Relaxed structures from a DFT study of these cases:
- HfCl4 adsorbed on a full inhibitor layer of acetic acid (bound by AcOH + OH* → C2H3O2* + H2O; 5.4 per nm²), less one molecule per cell, on amorphous Al2O3 with 7.2 OH per nm²
- the reaction O-H* + HfCl4 → O-HfCl3* + HCl at a full inhibitor layer of acetic acid (bound by AcOH + OH* → C2H3O2* + H2O; 5.4 per nm²), less one molecule per cell, on amorphous Al2O3 with 7.2 OH per nm²
- the reaction [C2H3O2]* + HfCl4 → Cl* + [C2H3O2]HfCl3* at a full inhibitor layer of acetic acid (bound by AcOH + OH* → C2H3O2* + H2O; 5.4 per nm²) on amorphous Al2O3 with 7.2 OH per nm²
- HfCl4 adsorbed on a full inhibitor layer of acetic acid (bound by AcOH + OH* → C2H3O2* + H2O; 5.4 per nm²) on amorphous Al2O3 with 7.2 OH per nm²

They can include metastable forms and reference structures, such as a clean host or a free molecule. Learned potentials proposed many of the starting structures, and made any amorphous part.

A slab (Al36C10Cl4H24HfO66), relaxed in r2SCAN+rVV10 with the first 52 atoms held:
141
Lattice="10.3634 0 0 -0.0736 10.699 0 0 0 30" pbc="T T F"
H 0.559 4.656 6
H 9.607 0.713 6.199
H 5.632 10.403 6.731
O 0.467 5.129 6.829
O 9.748 10.666 6.761
H 9.216 6.821 7.071
O 5.081 10.394 7.52
H 5.85 3.325 7.611
H 1.074 0.032 7.696
O 8.667 6.339 7.703
O 9.895 2.857 7.856
O 7.309 9.059 7.923
O 7.394 1.112 8.008
O 5.21 2.731 8.013
O 2.407 3.369 8.13
Al 9.449 4.684 8.081
Al 1.776 5.05 8.104
O 2.843 6.349 8.106
Al 8.641 10.293 8.097
O 1.708 0.529 8.281
Al 1.059 2.227 8.485
Al 5.694 1.061 8.626
O 7.882 4.029 8.639
O 9.609 8.793 8.656
Al 8.473 2.212 8.85
Al 5.698 9.097 8.78
Al 8.071 7.672 8.858
O 3.776 9.044 9.201
Al 3.864 3.176 9.336
O 0.419 4.942 9.326
O 9.387 0.712 9.424
Al 3.141 7.388 9.432
O 4.031 1.361 9.509
O 6.329 7.542 9.528
Al 2.936 10.63 9.5
O 5.972 10.427 9.972
Al 6.879 4.149 10.114
O 0.801 2.328 10.245
O 5.134 4.168 10.174
Al 10.305 8.272 10.16
O 1.593 7.613 10.329
O 9.011 7.104 10.36
O 7.605 2.534 10.503
O 2.728 4.054 10.619
Al 0.226 0.58 10.739
O 4.096 6.629 10.674
Al 0.954 4.024 10.781
O 1.936 10.629 10.955
O 7.274 5.504 11.122
Al 5.875 6.843 11.183
O 9.971 9.604 11.252
Al 4.009 4.947 11.604
Al 5.89 10.173 11.633
Al 8.889 5.905 11.679
O 10.038 4.507 11.926
Al 8.07 1.861 12.105
Al 1.978 7.297 12.1
O 6.369 8.487 12.115
O 9.757 1.265 12.295
O 4.408 10.602 12.499
O 6.836 0.685 12.553
O 2.437 5.659 12.559
O 5.282 5.941 12.62
O 0.305 7.483 12.743
Al 2.567 10.399 12.674
O 4.527 3.638 12.808
Al 10.043 9.14 12.92
O 2.886 8.532 13.014
O 2.339 1.434 13.238
O 7.712 3.203 13.215
O 8.566 5.914 13.425
O 0.895 10.177 13.578
Al 3.512 2.578 13.771
Al 6.065 3.454 13.776
Al 9.491 4.298 13.792
Al 6.907 8.535 13.83
Al 0.478 1.175 13.868
O 8.689 8.582 13.925
Al 5.435 0.38 13.997
Al 2.111 5.404 14.294
Al 5.088 6.113 14.31
O 0.174 2.873 14.362
Al 9.681 6.966 14.423
O 5.115 2.035 14.505
O 0.402 5.514 14.559
H 1.537 3.323 14.696
O 2.505 3.712 14.707
O 5.504 7.781 14.651
Al 3.642 8.311 14.665
O 6.67 10.077 14.673
O 3.437 6.429 14.863
O 4.022 10.131 14.933
O 6.086 4.82 15.014
O 9.321 0.872 15.207
O 8.708 4.013 15.495
O 0.397 8.008 15.537
H 3.351 10.576 15.476
O 1.71 1.013 15.774
O 8.346 6.74 15.819
Al 7.945 10.565 15.758
Al 9.538 2.515 15.943
Al 7.559 5.17 15.99
O 2.486 8.543 16.063
H 8.25 7.535 16.384
C 1.266 8.387 16.359
O 6.923 0.879 16.787
C 1.608 1.676 16.83
O 8.172 9.192 16.896
O 0.608 2.451 17.077
O 8.39 2.397 17.451
H 3.412 0.848 17.634
C 7.345 1.732 17.638
Cl 1.707 5.438 17.558
O 7.073 5.083 17.724
H 0.425 9.739 17.745
C 0.872 8.741 17.753
C 2.675 1.612 17.872
H 3.163 2.59 17.927
H 0.126 8.041 18.12
C 8.204 9.417 18.212
H 1.739 8.74 18.41
O 9.129 5.008 18.539
H 6.84 7.802 18.604
H 5.926 2.861 18.727
C 7.885 5.028 18.716
O 8.618 10.454 18.684
H 2.231 1.428 18.852
C 6.526 1.957 18.861
H 5.858 1.117 19.031
C 7.718 8.273 19.047
H 8.52 7.531 19.103
Hf 0.66 4.626 19.523
H 7.19 2.098 19.711
H 6.22 5.016 20.066
C 7.306 5.026 20.087
H 7.51 8.615 20.058
Cl 10.034 2.645 20.336
Cl 2.754 4.108 20.51
H 7.697 4.166 20.634
H 7.67 5.908 20.619
Cl 0.189 6.451 20.904

A slab (Al36C10Cl4H24HfO66), relaxed in r2SCAN+rVV10 with the first 52 atoms held:
141
Lattice="10.3634 0 0 -0.0736 10.699 0 0 0 30" pbc="T T F"
H 0.559 4.656 6
H 9.607 0.713 6.199
H 5.632 10.403 6.731
O 0.467 5.129 6.829
O 9.748 10.666 6.761
H 9.216 6.821 7.071
O 5.081 10.394 7.52
H 5.85 3.325 7.611
H 1.074 0.032 7.696
O 8.667 6.339 7.703
O 9.895 2.857 7.856
O 7.309 9.059 7.923
O 7.394 1.112 8.008
O 5.21 2.731 8.013
O 2.407 3.369 8.13
Al 9.449 4.684 8.081
Al 1.776 5.05 8.104
O 2.843 6.349 8.106
Al 8.641 10.293 8.097
O 1.708 0.529 8.281
Al 1.059 2.227 8.485
Al 5.694 1.061 8.626
O 7.882 4.029 8.639
O 9.609 8.793 8.656
Al 8.473 2.212 8.85
Al 5.698 9.097 8.78
Al 8.071 7.672 8.858
O 3.776 9.044 9.201
Al 3.864 3.176 9.336
O 0.419 4.942 9.326
O 9.387 0.712 9.424
Al 3.141 7.388 9.432
O 4.031 1.361 9.509
O 6.329 7.542 9.528
Al 2.936 10.63 9.5
O 5.972 10.427 9.972
Al 6.879 4.149 10.114
O 0.801 2.328 10.245
O 5.134 4.168 10.174
Al 10.305 8.272 10.16
O 1.593 7.613 10.329
O 9.011 7.104 10.36
O 7.605 2.534 10.503
O 2.728 4.054 10.619
Al 0.226 0.58 10.739
O 4.096 6.629 10.674
Al 0.954 4.024 10.781
O 1.936 10.629 10.955
O 7.274 5.504 11.122
Al 5.875 6.843 11.183
O 9.971 9.604 11.252
Al 4.009 4.947 11.604
Al 5.891 10.175 11.635
Al 8.892 5.908 11.683
O 10.04 4.51 11.93
Al 8.078 1.854 12.105
Al 1.974 7.301 12.1
O 6.374 8.489 12.117
O 9.762 1.267 12.293
O 2.43 5.657 12.545
O 4.412 10.595 12.51
O 6.842 0.678 12.562
O 5.274 5.943 12.614
O 0.292 7.471 12.73
Al 2.564 10.399 12.677
O 4.523 3.632 12.805
Al 10.04 9.135 12.92
O 2.878 8.532 13.026
O 2.348 1.431 13.247
O 7.725 3.202 13.216
O 8.567 5.904 13.434
O 0.89 10.177 13.564
Al 3.518 2.574 13.782
Al 6.068 3.451 13.758
Al 9.482 4.284 13.792
Al 6.903 8.543 13.834
Al 0.483 1.172 13.886
O 8.688 8.571 13.933
Al 5.437 0.373 14.011
Al 2.11 5.392 14.269
Al 5.072 6.115 14.303
O 0.171 2.877 14.361
Al 9.684 6.956 14.421
O 5.129 2.034 14.506
O 0.411 5.507 14.585
O 5.5 7.779 14.649
H 1.54 3.318 14.709
O 2.506 3.711 14.712
Al 3.641 8.321 14.68
O 6.673 10.076 14.703
O 3.419 6.429 14.855
O 4.016 10.134 14.948
O 6.087 4.821 14.966
O 9.293 0.891 15.179
O 0.487 7.996 15.446
O 8.705 4.024 15.514
H 3.332 10.579 15.477
O 1.67 0.954 15.755
Al 7.97 10.551 15.776
Al 9.53 2.516 15.942
O 8.397 6.723 15.852
Al 7.533 5.183 15.959
O 2.527 8.5 16.129
H 8.26 7.532 16.392
C 1.335 8.142 16.362
O 6.98 0.807 16.896
C 1.497 1.52 16.862
O 8.262 9.164 16.891
O 0.581 2.395 17.064
O 8.371 2.433 17.466
O 6.866 5.169 17.595
C 7.349 1.741 17.68
H 3.153 0.489 17.77
C 0.973 7.918 17.787
Cl 3.692 4.704 17.897
H 0.021 7.4 17.869
C 2.355 1.179 18.036
C 8.645 9.503 18.122
H 1.756 7.347 18.283
H 0.908 8.884 18.293
O 9.273 10.524 18.333
H 2.762 2.094 18.468
H 5.657 2.662 18.523
H 9.275 5.549 18.511
H 1.712 0.727 18.796
C 7.188 5.212 18.831
H 7.633 7.736 18.843
C 6.478 2.018 18.856
H 6.035 1.094 19.223
H 8.869 4.011 19.225
C 8.615 5.073 19.236
C 8.214 8.574 19.216
H 7.018 2.525 19.651
O 6.303 5.342 19.705
H 9.084 8.23 19.775
H 7.589 9.136 19.913
Hf 4.17 5.547 20.03
Cl 4.664 7.856 20.064
H 8.781 5.47 20.234
Cl 1.905 5.878 20.654
Cl 4.55 3.908 21.662

A slab (Al36C10Cl4H24HfO66), relaxed in r2SCAN+rVV10 with the first 52 atoms held:
141
Lattice="10.3634 0 0 -0.0736 10.699 0 0 0 30" pbc="T T F"
H 0.559 4.656 6
H 9.607 0.713 6.199
H 5.632 10.403 6.731
O 0.467 5.129 6.829
O 9.748 10.666 6.761
H 9.216 6.821 7.071
O 5.081 10.394 7.52
H 5.85 3.325 7.611
H 1.074 0.032 7.696
O 8.667 6.339 7.703
O 9.895 2.857 7.856
O 7.309 9.059 7.923
O 7.394 1.112 8.008
O 5.21 2.731 8.013
O 2.407 3.369 8.13
Al 9.449 4.684 8.081
Al 1.776 5.05 8.104
O 2.843 6.349 8.106
Al 8.641 10.293 8.097
O 1.708 0.529 8.281
Al 1.059 2.227 8.485
Al 5.694 1.061 8.626
O 7.882 4.029 8.639
O 9.609 8.793 8.656
Al 8.473 2.212 8.85
Al 5.698 9.097 8.78
Al 8.071 7.672 8.858
O 3.776 9.044 9.201
Al 3.864 3.176 9.336
O 0.419 4.942 9.326
O 9.387 0.712 9.424
Al 3.141 7.388 9.432
O 4.031 1.361 9.509
O 6.329 7.542 9.528
Al 2.936 10.63 9.5
O 5.972 10.427 9.972
Al 6.879 4.149 10.114
O 0.801 2.328 10.245
O 5.134 4.168 10.174
Al 10.305 8.272 10.16
O 1.593 7.613 10.329
O 9.011 7.104 10.36
O 7.605 2.534 10.503
O 2.728 4.054 10.619
Al 0.226 0.58 10.739
O 4.096 6.629 10.674
Al 0.954 4.024 10.781
O 1.936 10.629 10.955
O 7.274 5.504 11.122
Al 5.875 6.843 11.183
O 9.971 9.604 11.252
Al 4.009 4.947 11.604
Al 5.873 10.166 11.627
Al 8.896 5.902 11.679
O 10.041 4.501 11.933
Al 8.041 1.861 12.09
Al 1.987 7.307 12.098
O 6.39 8.494 12.098
O 9.731 1.294 12.252
O 2.431 5.658 12.535
O 4.404 10.625 12.494
O 6.848 0.653 12.557
O 5.273 5.933 12.624
O 0.309 7.466 12.73
Al 2.563 10.412 12.715
O 4.507 3.611 12.803
Al 10.053 9.114 12.921
O 2.866 8.555 13.028
O 7.718 3.195 13.204
O 2.318 1.424 13.375
O 8.578 5.916 13.423
O 0.848 10.218 13.571
Al 6.066 3.46 13.75
Al 0.384 1.213 13.765
Al 3.545 2.558 13.833
Al 9.479 4.301 13.808
Al 6.924 8.544 13.815
O 8.707 8.565 13.95
Al 5.485 0.363 13.999
Al 2.127 5.397 14.257
Al 5.098 6.125 14.335
O 0.17 2.872 14.386
Al 9.679 6.942 14.443
O 5.173 2.023 14.502
O 0.426 5.504 14.586
O 5.505 7.806 14.576
O 2.55 3.73 14.747
Al 3.676 8.339 14.667
O 6.75 10.079 14.706
H 1.62 3.324 14.807
O 3.426 6.441 14.841
O 4.084 10.123 14.891
O 6.085 4.797 14.962
O 9.383 0.885 15.207
O 0.488 8.002 15.445
O 8.686 4.044 15.493
H 3.847 10.536 15.767
Al 8.056 10.519 15.769
O 8.398 6.687 15.861
Al 9.514 2.548 15.953
Al 7.484 5.159 16.041
O 2.531 8.5 16.105
C 1.395 7.981 16.318
H 8.266 7.465 16.428
O 8.523 9.193 16.922
O 7.055 0.622 16.982
O 3.489 0.653 17.023
O 5.573 6.607 17.154
O 8.276 2.419 17.361
Cl 0.837 2.635 17.4
C 7.293 1.694 17.636
C 1.168 7.337 17.645
O 6.958 4.984 17.738
H 0.224 6.798 17.67
H 1.993 6.65 17.843
C 3.122 10.597 17.948
C 5.958 5.794 17.996
C 8.95 9.453 18.118
H 5.076 9.726 18.076
H 5.343 2.111 18.305
H 1.201 8.104 18.425
O 1.914 10.524 18.426
O 9.558 10.512 18.361
H 3.746 8.678 18.644
C 4.127 9.699 18.609
C 6.351 2.049 18.726
H 8.529 7.458 18.783
H 6.645 2.974 19.203
C 8.607 8.469 19.181
H 4.677 4.76 19.328
C 5.325 5.641 19.343
H 6.338 1.237 19.456
Hf 0.738 0.951 19.563
H 4.718 6.51 19.585
H 7.617 8.753 19.554
H 4.259 10.039 19.64
H 9.309 8.524 20.01
H 6.081 5.47 20.109
Cl 2.577 2.242 20.313
Cl 9.325 2.289 20.405
Cl 0.634 10.051 21.296

A slab (Al36C10Cl4H24HfO66), relaxed in r2SCAN+rVV10 with the first 52 atoms held:
141
Lattice="10.3634 0 0 -0.0736 10.699 0 0 0 30" pbc="T T F"
H 0.559 4.656 6
H 9.607 0.713 6.199
H 5.632 10.403 6.731
O 0.467 5.129 6.829
O 9.748 10.666 6.761
H 9.216 6.821 7.071
O 5.081 10.394 7.52
H 5.85 3.325 7.611
H 1.074 0.032 7.696
O 8.667 6.339 7.703
O 9.895 2.857 7.856
O 7.309 9.059 7.923
O 7.394 1.112 8.008
O 5.21 2.731 8.013
O 2.407 3.369 8.13
Al 9.449 4.684 8.081
Al 1.776 5.05 8.104
O 2.843 6.349 8.106
Al 8.641 10.293 8.097
O 1.708 0.529 8.281
Al 1.059 2.227 8.485
Al 5.694 1.061 8.626
O 7.882 4.029 8.639
O 9.609 8.793 8.656
Al 8.473 2.212 8.85
Al 5.698 9.097 8.78
Al 8.071 7.672 8.858
O 3.776 9.044 9.201
Al 3.864 3.176 9.336
O 0.419 4.942 9.326
O 9.387 0.712 9.424
Al 3.141 7.388 9.432
O 4.031 1.361 9.509
O 6.329 7.542 9.528
Al 2.936 10.63 9.5
O 5.972 10.427 9.972
Al 6.879 4.149 10.114
O 0.801 2.328 10.245
O 5.134 4.168 10.174
Al 10.305 8.272 10.16
O 1.593 7.613 10.329
O 9.011 7.104 10.36
O 7.605 2.534 10.503
O 2.728 4.054 10.619
Al 0.226 0.58 10.739
O 4.096 6.629 10.674
Al 0.954 4.024 10.781
O 1.936 10.629 10.955
O 7.274 5.504 11.122
Al 5.875 6.843 11.183
O 9.971 9.604 11.252
Al 4.009 4.947 11.604
Al 5.891 10.165 11.631
Al 8.889 5.909 11.692
O 10.037 4.506 11.928
Al 8.065 1.857 12.098
Al 1.978 7.292 12.102
O 6.366 8.488 12.127
O 9.754 1.269 12.285
O 4.404 10.594 12.49
O 6.838 0.675 12.553
O 2.442 5.657 12.563
O 5.28 5.946 12.624
O 0.301 7.469 12.737
Al 2.565 10.39 12.669
O 4.533 3.632 12.789
Al 10.04 9.126 12.919
O 2.882 8.529 13.019
O 2.339 1.432 13.219
O 7.713 3.197 13.208
O 8.563 5.896 13.445
O 0.892 10.173 13.568
Al 0.481 1.175 13.827
Al 3.512 2.578 13.752
Al 6.064 3.451 13.763
Al 9.501 4.282 13.793
Al 6.91 8.551 13.847
O 8.684 8.564 13.913
Al 5.415 0.38 13.987
O 0.222 2.871 14.347
Al 2.119 5.406 14.301
Al 5.101 6.121 14.316
Al 9.681 6.956 14.441
O 5.108 2.034 14.489
O 0.408 5.5 14.559
H 1.557 3.324 14.673
O 2.529 3.716 14.7
O 5.511 7.79 14.666
Al 3.632 8.312 14.678
O 6.658 10.102 14.691
O 3.446 6.434 14.867
O 4.019 10.132 14.938
O 6.099 4.812 15.001
O 9.368 0.884 15.188
H 3.325 10.596 15.444
O 8.715 3.93 15.5
O 0.4 8.01 15.532
Al 7.913 10.694 15.736
O 1.824 1.008 15.779
O 8.408 6.675 15.843
Al 9.647 2.503 15.954
Al 7.582 5.115 15.972
O 2.478 8.555 16.075
C 1.249 8.426 16.358
O 6.917 1.133 16.686
H 8.579 7.103 16.71
C 1.76 1.728 16.798
O 8.241 9.485 16.959
O 0.744 2.48 17.052
H 5.69 9.765 17.448
H 3.653 1.045 17.526
O 8.599 2.283 17.539
C 7.43 1.838 17.622
Cl 1.693 5.531 17.552
H 0.453 9.882 17.646
O 7.102 5.027 17.698
C 0.83 8.857 17.724
C 2.885 1.773 17.778
H 3.31 2.78 17.764
C 7.574 8.752 17.808
H 0.015 8.244 18.098
C 6.179 9.151 18.202
O 8.086 7.739 18.277
H 5.598 8.253 18.403
H 1.68 8.84 18.401
O 9.151 4.986 18.528
H 5.939 2.962 18.597
C 7.91 5.083 18.697
H 2.511 1.608 18.789
C 6.597 2.12 18.824
H 5.962 1.269 19.056
H 6.235 9.717 19.136
Hf 0.675 4.706 19.531
H 7.23 2.381 19.669
H 6.247 5.173 20.04
C 7.33 5.265 20.053
Cl 10.09 2.706 20.386
H 7.612 6.265 20.386
Cl 2.802 4.178 20.459
H 7.781 4.557 20.749
Cl 0.204 6.509 20.915

A slab (Al36C10H24O66), relaxed in r2SCAN+rVV10 with the first 52 atoms held:
136
Lattice="10.3634 0 0 -0.0736 10.699 0 0 0 27.5" pbc="T T F"
H 0.559 4.656 6
H 9.607 0.713 6.199
H 5.632 10.403 6.731
O 0.467 5.129 6.829
O 9.748 10.666 6.761
H 9.216 6.821 7.071
O 5.081 10.394 7.52
H 5.85 3.325 7.611
H 1.074 0.032 7.696
O 8.667 6.339 7.703
O 9.895 2.857 7.856
O 7.309 9.059 7.923
O 7.394 1.112 8.008
O 5.21 2.731 8.013
O 2.407 3.369 8.13
Al 9.449 4.684 8.081
Al 1.776 5.05 8.104
O 2.843 6.349 8.106
Al 8.641 10.293 8.097
O 1.708 0.529 8.281
Al 1.059 2.227 8.485
Al 5.694 1.061 8.626
O 7.882 4.029 8.639
O 9.609 8.793 8.656
Al 8.473 2.212 8.85
Al 5.698 9.097 8.78
Al 8.071 7.672 8.858
O 3.776 9.044 9.201
Al 3.864 3.176 9.336
O 0.419 4.942 9.326
O 9.387 0.712 9.424
Al 3.141 7.388 9.432
O 4.031 1.361 9.509
O 6.329 7.542 9.528
Al 2.936 10.63 9.5
O 5.972 10.427 9.972
Al 6.879 4.149 10.114
O 0.801 2.328 10.245
O 5.134 4.168 10.174
Al 10.305 8.272 10.16
O 1.593 7.613 10.329
O 9.011 7.104 10.36
O 7.605 2.534 10.503
O 2.728 4.054 10.619
Al 0.226 0.58 10.739
O 4.096 6.629 10.674
Al 0.954 4.024 10.781
O 1.936 10.629 10.955
O 7.274 5.504 11.122
Al 5.875 6.843 11.183
O 9.971 9.604 11.252
Al 4.009 4.947 11.604
Al 5.887 10.165 11.634
Al 8.894 5.911 11.696
O 10.037 4.504 11.931
Al 8.057 1.856 12.094
Al 1.969 7.296 12.099
O 6.372 8.492 12.135
O 9.746 1.274 12.274
O 2.436 5.66 12.547
O 4.4 10.585 12.503
O 6.833 0.675 12.555
O 5.272 5.952 12.625
O 0.284 7.451 12.718
Al 2.557 10.389 12.672
O 4.538 3.626 12.785
Al 10.039 9.11 12.921
O 2.866 8.525 13.038
O 2.334 1.429 13.221
O 7.72 3.195 13.208
O 8.562 5.886 13.449
O 0.882 10.177 13.557
Al 3.513 2.576 13.749
Al 0.46 1.177 13.8
Al 6.068 3.45 13.768
Al 9.471 4.266 13.799
Al 6.907 8.56 13.859
O 8.683 8.554 13.928
Al 5.406 0.373 14
O 0.242 2.881 14.328
Al 2.114 5.399 14.27
Al 5.104 6.119 14.321
O 5.106 2.03 14.492
Al 9.658 6.935 14.458
H 1.532 3.324 14.625
O 0.409 5.492 14.592
O 2.523 3.719 14.681
O 5.5 7.796 14.669
Al 3.626 8.315 14.695
O 6.67 10.12 14.708
O 3.437 6.42 14.873
O 6.108 4.81 14.985
O 4.011 10.126 14.963
O 9.418 0.904 15.178
O 0.475 7.983 15.445
O 8.71 3.902 15.516
H 3.318 10.615 15.459
Al 8.026 0.029 15.722
O 1.95 1.008 15.834
O 8.391 6.656 15.87
Al 9.718 2.522 15.976
Al 7.563 5.074 16.041
O 2.506 8.477 16.156
C 1.301 8.147 16.38
O 7.015 1.211 16.694
H 8.577 7.058 16.739
C 1.894 1.84 16.764
O 0.862 2.568 16.985
O 8.276 9.528 16.961
H 5.668 9.795 17.108
H 3.485 3.052 17.431
H 3.838 1.313 17.512
O 8.76 2.229 17.601
C 7.578 1.823 17.669
C 3.07 2.068 17.666
O 6.896 4.989 17.681
C 7.516 8.804 17.75
C 0.865 7.972 17.793
H 5.5 8.16 17.796
H 0.388 6.994 17.911
C 6.041 9.105 17.86
H 0.09 8.707 18.017
O 8.994 5.139 18.424
O 7.996 7.875 18.381
H 1.703 8.072 18.477
H 2.746 2.091 18.706
H 5.991 2.753 18.681
C 7.798 5.127 18.652
C 6.78 2.035 18.908
H 5.848 9.51 18.856
H 6.303 1.101 19.204
H 7.407 2.423 19.705
C 7.22 5.296 20.026
H 6.253 4.806 20.125
H 7.08 6.369 20.172
H 7.923 4.937 20.775

A slab (Al36C10H24O66), relaxed in r2SCAN+rVV10 with the first 52 atoms held:
136
Lattice="10.3634 0 0 -0.0736 10.699 0 0 0 27.5" pbc="T T F"
H 0.559 4.656 6
H 9.607 0.713 6.199
H 5.632 10.403 6.731
O 0.467 5.129 6.829
O 9.748 10.666 6.761
H 9.216 6.821 7.071
O 5.081 10.394 7.52
H 5.85 3.325 7.611
H 1.074 0.032 7.696
O 8.667 6.339 7.703
O 9.895 2.857 7.856
O 7.309 9.059 7.923
O 7.394 1.112 8.008
O 5.21 2.731 8.013
O 2.407 3.369 8.13
Al 9.449 4.684 8.081
Al 1.776 5.05 8.104
O 2.843 6.349 8.106
Al 8.641 10.293 8.097
O 1.708 0.529 8.281
Al 1.059 2.227 8.485
Al 5.694 1.061 8.626
O 7.882 4.029 8.639
O 9.609 8.793 8.656
Al 8.473 2.212 8.85
Al 5.698 9.097 8.78
Al 8.071 7.672 8.858
O 3.776 9.044 9.201
Al 3.864 3.176 9.336
O 0.419 4.942 9.326
O 9.387 0.712 9.424
Al 3.141 7.388 9.432
O 4.031 1.361 9.509
O 6.329 7.542 9.528
Al 2.936 10.63 9.5
O 5.972 10.427 9.972
Al 6.879 4.149 10.114
O 0.801 2.328 10.245
O 5.134 4.168 10.174
Al 10.305 8.272 10.16
O 1.593 7.613 10.329
O 9.011 7.104 10.36
O 7.605 2.534 10.503
O 2.728 4.054 10.619
Al 0.226 0.58 10.739
O 4.096 6.629 10.674
Al 0.954 4.024 10.781
O 1.936 10.629 10.955
O 7.274 5.504 11.122
Al 5.875 6.843 11.183
O 9.971 9.604 11.252
Al 4.009 4.947 11.604
Al 5.879 10.165 11.637
Al 8.892 5.908 11.674
O 10.041 4.529 11.908
Al 8.046 1.872 12.092
Al 1.999 7.295 12.115
O 6.381 8.496 12.138
O 9.722 1.274 12.229
O 4.421 10.614 12.547
O 6.853 0.658 12.564
O 2.447 5.638 12.574
O 5.266 5.944 12.621
O 0.328 7.482 12.745
Al 2.57 10.434 12.703
O 4.532 3.597 12.772
Al 10.072 9.136 12.922
O 2.883 8.565 13.036
O 7.706 3.216 13.187
O 2.355 1.454 13.377
O 8.596 5.922 13.422
O 0.882 10.246 13.54
Al 0.415 1.255 13.724
Al 6.072 3.488 13.755
Al 9.496 4.305 13.778
Al 3.565 2.595 13.85
Al 6.939 8.569 13.862
O 8.723 8.586 13.939
Al 5.532 0.401 14.008
O 0.155 2.914 14.223
Al 2.138 5.359 14.305
Al 5.082 6.136 14.318
Al 9.7 6.957 14.431
O 5.19 2.045 14.523
O 0.442 5.521 14.613
O 5.527 7.802 14.655
Al 3.658 8.345 14.677
O 6.778 10.122 14.751
O 2.878 3.845 14.901
O 3.419 6.493 14.857
O 6.108 4.847 14.963
O 4.108 10.146 14.958
O 9.501 0.901 15.192
O 0.516 8.035 15.431
O 8.721 4.009 15.496
O 8.389 6.721 15.832
Al 8.139 10.58 15.773
Al 9.729 2.587 15.883
H 2.828 3.735 15.939
H 3.889 10.415 15.855
Al 7.552 5.155 16.006
O 2.537 8.556 16.141
C 1.393 8.027 16.327
H 8.31 7.495 16.424
O 0.908 2.635 16.772
O 7.241 0.885 16.94
O 8.439 9.198 16.895
O 2.7 3.736 17.409
O 8.738 2.425 17.506
O 6.802 5.093 17.612
C 1.137 7.381 17.649
C 7.712 1.76 17.746
C 1.594 3.231 17.678
H 0.175 6.875 17.672
H 1.937 6.661 17.837
C 8.905 9.505 18.105
O 9.593 10.489 18.302
H 1.193 8.138 18.434
C 7.481 5.253 18.724
H 6.025 2.51 18.757
O 8.699 5.346 18.762
C 6.952 1.988 19.009
H 8.76 7.546 18.974
C 1.032 3.288 19.063
H 0.173 3.965 19.058
H 7.376 8.591 19.247
C 8.467 8.573 19.192
H 0.655 2.303 19.341
H 6.681 1.032 19.453
H 7.534 2.587 19.704
H 1.779 3.642 19.769
H 5.735 4.736 19.876
C 6.621 5.363 19.954
H 6.276 6.398 20.031
H 8.89 8.883 20.144
H 7.198 5.128 20.845
